Relaxed structures: I4/mmm In(101) on Pnma NdBO3(011)

6 cells of In(101) on 1 of NdBO3(011), with [10-1] along [100]; the film is strained by −1.2% and −4.0% in the plane and +4.3% along its normal. The learned potential PET-MAD placed the film on the substrate, for up to three pairs of terminations. DFT then relaxed up to 6 Å on each side of the interface, with the rest of the substrate held and the rest of the film rigid, and the same atoms of each slab alone.

The interface (20 B, 30 In, 20 Nd and 60 O atoms), relaxed in r2SCAN+rVV10:
130
Lattice="5.6952 0 0 0 9.5193 0 0 0 48" pbc="T T F"
O 0.694 4.676 6.91
O 2.148 9.434 6.91
Nd 1.452 2.323 7.041
Nd 1.401 7.08 7.042
O 5.188 1.205 7.616
O 3.358 5.965 7.616
O 3.361 3.519 7.652
O 5.182 8.278 7.65
B 3.351 4.753 8.24
B 5.192 9.512 8.238
B 0.542 4.682 8.264
B 2.301 9.441 8.264
O 2.304 1.113 8.96
O 0.593 3.514 8.999
O 0.544 5.872 8.961
O 2.254 8.274 8.999
O 5.141 0.011 9.641
O 3.403 4.771 9.642
Nd 4.255 2.391 9.767
Nd 4.289 7.153 9.766
Nd 1.364 0.102 11.205
Nd 1.485 4.861 11.207
O 2.33 2.445 11.375
O 0.518 7.204 11.376
O 5.119 3.803 11.923
O 3.424 8.563 11.923
O 5.191 1.429 12.009
O 3.352 6.188 12.009
B 5.215 2.646 12.644
B 3.328 7.406 12.644
B 2.367 2.475 12.752
B 0.48 7.234 12.752
O 2.343 3.693 13.387
O 0.504 8.452 13.387
O 2.271 1.318 13.473
O 0.577 6.078 13.473
O 5.191 2.682 14.017
O 3.352 7.441 14.017
Nd 4.316 0.266 14.13
Nd 4.227 5.025 14.13
Nd 1.379 2.764 15.541
Nd 1.469 7.524 15.541
O 0.504 0.348 15.654
O 2.343 5.108 15.654
O 3.424 1.712 16.198
O 5.119 6.471 16.198
O 5.191 4.097 16.285
O 3.352 8.856 16.285
B 3.328 0.555 16.92
B 5.215 5.314 16.92
B 0.48 0.383 17.027
B 2.367 5.143 17.027
O 0.504 1.601 17.662
O 2.271 3.986 17.749
O 2.343 6.361 17.662
O 0.577 8.746 17.749
O 3.352 0.59 18.293
O 5.191 5.35 18.293
Nd 4.316 2.934 18.406
Nd 4.227 7.693 18.406
Nd 1.469 0.673 19.817
Nd 1.379 5.432 19.817
O 0.504 3.016 19.93
O 2.343 7.776 19.93
O 3.424 4.38 20.474
O 5.119 9.139 20.474
O 3.352 2.005 20.56
O 5.191 6.765 20.56
B 3.328 3.223 21.195
B 5.215 7.983 21.195
B 0.48 3.051 21.303
B 2.367 7.811 21.303
O 0.504 4.269 21.938
O 2.343 9.029 21.938
O 0.563 1.899 22.028
O 2.279 6.658 22.025
O 3.359 3.256 22.567
O 5.179 8.02 22.567
Nd 4.207 0.842 22.68
Nd 4.327 5.6 22.677
Nd 1.439 3.336 24.101
Nd 1.385 8.068 24.098
O 2.337 0.926 24.23
O 0.522 5.697 24.181
O 5.101 2.228 24.795
O 3.337 4.639 24.832
O 3.415 6.999 24.793
O 5.182 9.392 24.85
B 5.198 1.069 25.518
B 3.373 5.831 25.519
B 2.357 0.968 25.61
B 0.51 5.724 25.579
O 2.314 2.195 26.222
O 0.535 4.508 26.194
O 0.536 6.964 26.152
O 2.31 9.307 26.3
Nd 4.252 3.466 26.77
Nd 4.33 8.139 26.775
O 5.136 1.085 26.891
O 3.568 5.833 26.869
In 1.288 1.018 28.421
In 0.963 4.115 29.695
In 0.972 7.454 29.702
In 3.764 5.79 29.779
In 3.834 2.573 30.04
In 3.843 9 30.046
In 4.999 1.031 32.638
In 2.023 2.633 32.585
In 4.911 4.209 32.631
In 2.028 5.791 32.616
In 4.915 7.373 32.631
In 2.024 8.951 32.587
In 4.585 1.032 35.641
In 1.738 2.619 35.641
In 4.585 4.205 35.641
In 1.738 5.792 35.641
In 4.585 7.378 35.641
In 1.738 8.965 35.641
In 2.714 1.024 38.416
In 5.561 2.611 38.416
In 2.714 4.197 38.416
In 5.561 5.784 38.416
In 2.714 7.37 38.416
In 5.561 8.957 38.416
In 0.846 1.026 41.194
In 3.694 2.613 41.194
In 0.846 4.199 41.194
In 3.694 5.786 41.194
In 0.846 7.372 41.194
In 3.694 8.959 41.194

The slab of Pnma NdBO3(011) alone (20 B, 20 Nd and 60 O atoms), relaxed in r2SCAN+rVV10:
100
Lattice="5.6952 0 0 0 9.5193 0 0 0 33.6" pbc="T T F"
O 0.694 4.676 6.735
O 2.148 9.434 6.735
Nd 1.452 2.323 6.866
Nd 1.401 7.08 6.867
O 5.188 1.205 7.441
O 3.358 5.965 7.441
O 3.361 3.519 7.477
O 5.182 8.278 7.476
B 0.542 4.682 8.089
B 3.351 4.753 8.065
B 2.301 9.441 8.089
B 5.192 9.512 8.063
O 2.304 1.113 8.785
O 0.593 3.514 8.824
O 0.544 5.872 8.786
O 2.254 8.274 8.824
O 5.141 0.011 9.466
O 3.403 4.771 9.467
Nd 4.255 2.391 9.592
Nd 4.289 7.153 9.591
Nd 1.364 0.102 11.03
Nd 1.485 4.861 11.032
O 2.33 2.445 11.2
O 0.518 7.204 11.201
O 5.119 3.803 11.748
O 3.424 8.563 11.748
O 5.191 1.429 11.835
O 3.352 6.188 11.835
B 5.215 2.646 12.47
B 3.328 7.406 12.47
B 2.367 2.475 12.577
B 0.48 7.234 12.577
O 2.343 3.693 13.212
O 0.504 8.452 13.212
O 2.271 1.318 13.299
O 0.577 6.078 13.299
O 5.191 2.682 13.843
O 3.352 7.441 13.843
Nd 4.316 0.266 13.955
Nd 4.227 5.025 13.955
Nd 1.379 2.764 15.367
Nd 1.469 7.524 15.367
O 0.504 0.348 15.479
O 2.343 5.108 15.479
O 3.424 1.712 16.023
O 5.119 6.471 16.023
O 5.191 4.097 16.11
O 3.352 8.856 16.11
B 3.328 0.555 16.745
B 5.215 5.314 16.745
B 0.48 0.383 16.852
B 2.367 5.143 16.852
O 0.504 1.601 17.487
O 2.343 6.361 17.487
O 2.271 3.986 17.574
O 0.577 8.746 17.574
O 3.352 0.59 18.118
O 5.191 5.35 18.118
Nd 4.316 2.934 18.231
Nd 4.227 7.693 18.231
Nd 1.469 0.673 19.642
Nd 1.379 5.432 19.642
O 0.504 3.016 19.755
O 2.343 7.776 19.755
O 3.424 4.38 20.299
O 5.119 9.139 20.299
O 3.352 2.005 20.386
O 5.191 6.765 20.386
B 3.328 3.223 21.021
B 5.215 7.983 21.021
B 0.48 3.051 21.128
B 2.367 7.811 21.128
O 0.504 4.269 21.763
O 2.343 9.029 21.763
O 0.56 1.899 21.853
O 2.288 6.659 21.853
O 3.364 3.257 22.393
O 5.179 8.017 22.393
Nd 4.203 0.84 22.504
Nd 4.34 5.6 22.504
Nd 1.446 3.311 23.933
Nd 1.401 8.071 23.932
O 2.321 0.927 24.027
O 0.527 5.687 24.027
O 5.109 2.211 24.641
O 3.434 6.97 24.641
O 3.355 4.62 24.682
O 5.188 9.38 24.681
B 2.342 0.955 25.425
B 5.155 1.048 25.387
B 0.506 5.714 25.425
B 3.388 5.807 25.387
O 2.323 2.196 26.001
O 0.519 4.5 26.048
O 0.525 6.955 26
O 2.329 9.26 26.048
Nd 4.237 3.404 26.518
Nd 4.306 8.163 26.517
O 4.968 1.053 26.735
O 3.575 5.812 26.734

The strained slab of I4/mmm In(101) alone (30 In atoms), relaxed in r2SCAN+rVV10:
30
Lattice="5.6952 0 0 0 9.5193 0 0 0 25.6" pbc="T T F"
In 1.381 1.033 7.043
In 4.229 2.614 7.044
In 1.382 4.206 7.044
In 4.23 5.787 7.044
In 1.381 7.38 7.044
In 4.229 8.96 7.042
In 5.341 1.011 9.938
In 2.494 2.597 9.94
In 5.341 4.184 9.94
In 2.493 5.77 9.939
In 5.34 7.357 9.939
In 2.494 8.943 9.938
In 3.378 1.011 12.797
In 0.531 2.597 12.797
In 3.378 4.184 12.797
In 0.531 5.77 12.797
In 3.378 7.357 12.797
In 0.531 8.944 12.797
In 1.507 1.003 15.572
In 4.355 2.589 15.572
In 1.507 4.176 15.572
In 4.355 5.763 15.572
In 1.507 7.349 15.572
In 4.355 8.936 15.572
In 5.335 1.005 18.35
In 2.487 2.591 18.35
In 5.335 4.178 18.35
In 2.487 5.765 18.35
In 5.335 7.351 18.35
In 2.487 8.938 18.35
